Relaxed surfaces of CsMgPO4 (Pnma)

Miller indices refer to the conventional cell with roughly a = 9.0 Å, b = 5.6 Å, c = 9.7 Å. A slab's termination, or an adsorbate's site, needn't be the most stable one. Unless it was free, the lattice is the bulk crystal's, which may come from another functional.

A (001) slab (8 Cs, 8 Mg, 32 O and 8 P atoms), relaxed in r2SCAN:
56
Lattice="5.5521 0 0 0 8.8339 0 0 0 35.5524" pbc="T T F"
O 1.388 2.852 8.486
Cs 4.164 4.024 8.535
O 1.388 0.471 9.392
P 1.388 1.985 9.719
Mg 1.388 7.53 9.876
O 2.909 6.513 10.363
O 5.419 6.513 10.363
O 0.15 2.289 10.609
O 2.626 2.289 10.609
P 4.164 6.912 11.175
Mg 4.164 1.497 11.394
O 4.164 8.413 11.451
Cs 1.388 4.406 12.43
O 4.164 6.135 12.495
O 4.164 1.92 13.276
Cs 1.388 0.168 13.462
Mg 4.164 5.942 14.412
O 4.164 4.053 14.613
P 4.164 2.53 14.678
O 0.139 6.772 15.244
O 2.637 6.772 15.244
O 2.914 2.038 15.441
O 5.414 2.038 15.441
P 1.388 6.297 16.016
O 1.388 4.775 16.144
Mg 1.388 2.875 16.268
Cs 4.164 8.737 17.334
O 1.388 6.948 17.404
O 1.388 2.531 18.148
Cs 4.164 4.32 18.218
Mg 1.388 7.292 19.285
O 1.388 0.358 19.408
P 1.388 1.88 19.536
O 2.914 6.455 20.112
O 5.414 6.455 20.112
O 0.139 2.355 20.308
O 2.637 2.355 20.308
P 4.164 6.947 20.875
O 4.164 8.47 20.94
Mg 4.164 1.525 21.14
Cs 1.388 4.585 22.091
O 4.164 6.337 22.277
O 4.164 1.718 23.057
Cs 1.388 8.823 23.122
O 4.164 3.996 24.101
Mg 4.164 5.913 24.159
P 4.164 2.495 24.377
O 0.15 6.706 24.944
O 2.626 6.706 24.944
O 2.909 2.096 25.189
O 5.419 2.096 25.189
Mg 1.388 3.113 25.676
P 1.388 6.402 25.833
O 1.388 4.888 26.16
Cs 4.164 8.441 27.017
O 1.388 7.269 27.066

A (101) slab (8 Cs, 8 Mg, 32 O and 8 P atoms), relaxed in r2SCAN:
56
Lattice="5.5521 0 0 0 13.1813 0 0 0 29.4143" pbc="T T F"
O 4.164 10.799 8.587
Cs 1.388 11.964 8.729
Cs 4.164 6.154 9.646
O 2.917 8.832 9.623
O 5.411 8.832 9.623
O 2.9 1.712 9.672
O 5.428 1.712 9.672
P 4.164 9.758 9.68
Mg 1.388 2.776 10.04
P 4.164 1.7 10.556
O 1.388 4.493 10.796
Mg 1.388 8.719 10.777
O 4.164 10.408 11.084
O 4.164 2.978 11.412
O 1.388 6.894 11.425
O 4.164 0.476 11.468
P 1.388 5.482 11.995
Mg 4.164 11.894 12.212
O 1.388 9.731 12.432
O 0.138 5.264 12.862
O 2.638 5.264 12.862
Mg 4.164 4.096 12.953
Cs 1.388 1.348 13.367
Cs 4.164 8.187 13.427
O 0.139 11.716 13.4
O 2.637 11.716 13.4
P 1.388 10.817 13.505
O 4.164 3.03 14.52
O 1.388 10.151 14.894
P 4.164 2.364 15.909
O 2.915 1.465 16.014
O 5.413 1.465 16.014
Cs 1.388 4.995 15.987
Cs 4.164 11.834 16.047
Mg 1.388 9.085 16.461
O 2.914 7.917 16.552
O 5.414 7.917 16.552
O 4.164 3.451 16.982
Mg 1.388 1.287 17.202
P 4.164 7.7 17.419
O 1.388 12.705 17.946
O 4.164 6.287 17.99
O 1.388 10.203 18.003
O 1.388 2.773 18.33
Mg 4.164 4.462 18.638
O 4.164 8.689 18.618
P 1.388 11.481 18.858
Mg 4.164 10.405 19.375
P 1.388 3.423 19.735
O 0.124 11.469 19.742
O 2.652 11.469 19.742
O 0.141 4.349 19.791
O 2.635 4.349 19.791
Cs 1.388 7.028 19.768
Cs 4.164 1.217 20.685
O 1.388 2.382 20.827

A (100) slab (16 Cs, 16 Mg, 64 O and 16 P atoms), relaxed in r2SCAN with the first 60 atoms held:
112
Lattice="9.7831 0 0 0 11.1042 0 0 0 34.0553" pbc="T T F"
Cs 7.783 1.388 12.614
Cs 2 4.164 12.607
Cs 7.783 6.94 12.614
Cs 2 9.716 12.607
O 5.662 4.164 12.92
O 5.662 9.716 12.92
Mg 4.091 1.388 14.204
Mg 4.091 6.94 14.204
P 5.691 4.164 14.448
P 5.691 9.716 14.448
O 0.08 0.137 14.647
O 0.08 2.639 14.647
O 0.08 5.689 14.647
O 0.08 8.191 14.647
O 2.249 1.388 14.694
O 2.249 6.94 14.694
O 7.14 4.164 14.944
O 7.14 9.716 14.944
O 4.971 2.913 14.991
O 4.971 5.415 14.991
O 4.971 8.465 14.991
O 4.971 10.967 14.991
P 0.8 1.388 15.19
P 0.8 6.94 15.19
Mg 8.982 4.164 15.434
Mg 8.982 9.716 15.434
O 0.771 1.388 16.718
O 0.771 6.94 16.718
Cs 6.891 1.388 17.031
Cs 2.892 4.164 17.024
Cs 6.891 6.94 17.031
Cs 2.892 9.716 17.024
O 9.012 4.164 17.337
O 9.012 9.716 17.337
Mg 0.801 1.388 18.621
Mg 0.801 6.94 18.621
P 8.983 4.164 18.865
P 8.983 9.716 18.865
O 4.812 0.137 19.064
O 2.643 1.388 19.111
O 4.812 2.639 19.064
O 4.812 5.689 19.064
O 2.643 6.94 19.111
O 4.812 8.191 19.064
O 9.703 2.913 19.408
O 7.534 4.164 19.361
O 9.703 5.415 19.408
O 9.703 8.465 19.408
O 7.534 9.716 19.361
O 9.703 10.967 19.408
P 4.092 1.388 19.607
P 4.092 6.94 19.607
Mg 5.692 4.164 19.851
Mg 5.692 9.716 19.851
O 4.121 1.388 21.135
O 4.121 6.94 21.135
Cs 7.783 1.388 21.448
Cs 2 4.164 21.441
Cs 7.783 6.94 21.448
Cs 2 9.716 21.441
Cs 6.96 1.5 8.353
O 9.109 3.83 8.428
Cs 2.611 4.131 8.586
O 9.422 10.942 8.911
P 9.013 4.029 9.92
Mg 0.731 7.039 10.019
Mg 0.7 1.149 10.089
O 2.589 1.406 10.147
O 9.579 8.649 10.109
P 9.014 10.086 10.134
O 4.733 2.677 10.234
O 2.588 6.957 10.175
O 4.795 0.185 10.27
O 4.676 5.617 10.273
O 4.824 8.135 10.345
O 7.499 10.032 10.326
O 9.723 5.36 10.367
O 7.568 4.049 10.463
O 9.766 2.861 10.639
P 4.014 1.406 10.751
P 4.025 6.915 10.778
Mg 5.718 4.17 10.997
Mg 5.678 9.73 10.967
O 9.681 10.87 11.299
O 3.929 1.433 12.28
O 3.903 6.874 12.307
O 5.88 4.23 21.748
O 5.854 9.671 21.775
O 0.102 0.234 22.756
Mg 4.105 1.374 23.089
Mg 4.065 6.934 23.058
P 5.758 4.189 23.277
P 5.769 9.698 23.305
O 0.017 8.243 23.416
O 2.215 7.056 23.592
O 2.284 1.072 23.729
O 4.959 2.969 23.71
O 0.06 5.744 23.689
O 5.107 5.487 23.782
O 5.051 8.427 23.822
O 4.988 10.919 23.785
P 0.769 1.019 23.921
O 0.204 2.455 23.947
O 7.195 4.147 23.881
O 7.194 9.698 23.908
Mg 9.053 4.066 24.037
Mg 9.083 9.955 23.966
P 0.77 7.075 24.135
O 0.361 0.162 25.144
Cs 7.172 6.973 25.469
O 0.675 7.274 25.627
Cs 2.823 9.604 25.702

A (011) slab (12 Cs, 12 Mg, 48 O and 12 P atoms), relaxed in r2SCAN with the first 36 atoms held:
84
Lattice="8.8339 0 0 0 11.2487 0 0 0 30.5488" pbc="T T F"
Cs 0.004 2.424 12.64
Cs 4.413 8.049 12.64
O 2.38 5.623 12.701
O 2.037 11.247 12.701
O 6.797 0.002 13.019
O 6.454 5.626 13.019
Cs 4.421 3.2 13.08
Cs 8.83 8.824 13.08
O 8.525 5.609 14.448
O 4.726 11.234 14.448
Mg 2.824 0.011 14.462
P 6.254 0.01 14.462
Mg 1.593 5.636 14.462
P 6.997 5.635 14.462
O 6.75 1.271 15.177
O 6.454 4.391 15.194
O 6.501 6.895 15.177
O 6.797 10.015 15.194
O 2.333 1.613 15.372
O 2.38 4.117 15.354
O 2.084 7.238 15.372
O 2.037 9.742 15.354
O 0.309 2.899 16.101
P 1.837 2.874 16.087
Mg 7.241 2.873 16.086
P 2.58 8.498 16.087
O 4.108 8.523 16.101
Mg 6.01 8.497 16.086
O 2.38 2.882 17.53
Cs 4.413 5.308 17.469
O 2.037 8.507 17.53
Cs 0.004 10.933 17.469
O 6.454 2.886 17.847
O 6.797 8.51 17.847
Cs 4.421 0.46 17.909
Cs 8.83 6.084 17.909
Cs 8.087 0.162 8.154
Cs 5.164 5.786 8.154
O 6.909 2.918 8.273
O 6.342 8.542 8.273
O 4.658 2.751 9.389
O 8.593 8.375 9.389
P 6.205 2.813 9.599
P 7.046 8.437 9.599
Mg 2.941 2.465 10.007
Mg 1.476 8.09 10.007
O 1.902 0.886 10.348
O 2.515 6.51 10.348
O 6.654 1.553 10.388
O 6.597 7.178 10.388
O 6.462 4.032 10.518
O 6.789 9.657 10.518
O 2.184 4.02 10.787
O 2.233 9.645 10.787
Mg 7.252 5.6 11.242
Mg 5.999 11.224 11.242
O 4.075 0.07 11.251
P 1.849 5.447 11.264
O 0.342 5.694 11.251
P 2.568 11.071 11.264
O 8.492 2.814 19.297
Mg 1.582 2.909 19.307
P 6.985 3.062 19.285
O 4.759 8.439 19.297
Mg 2.835 8.533 19.307
P 6.266 8.686 19.285
O 6.65 4.488 19.762
O 6.601 10.112 19.762
O 2.372 4.476 20.031
O 2.045 10.1 20.031
O 2.237 1.331 20.161
O 6.319 1.998 20.201
O 2.18 6.955 20.161
O 6.932 7.623 20.201
Mg 7.358 0.419 20.542
Mg 5.893 6.043 20.542
P 1.788 0.071 20.95
P 2.629 5.695 20.95
O 0.241 0.133 21.16
O 4.176 5.758 21.16
O 1.925 5.59 22.276
O 2.492 11.215 22.276
Cs 3.67 2.722 22.395
Cs 0.747 8.347 22.395
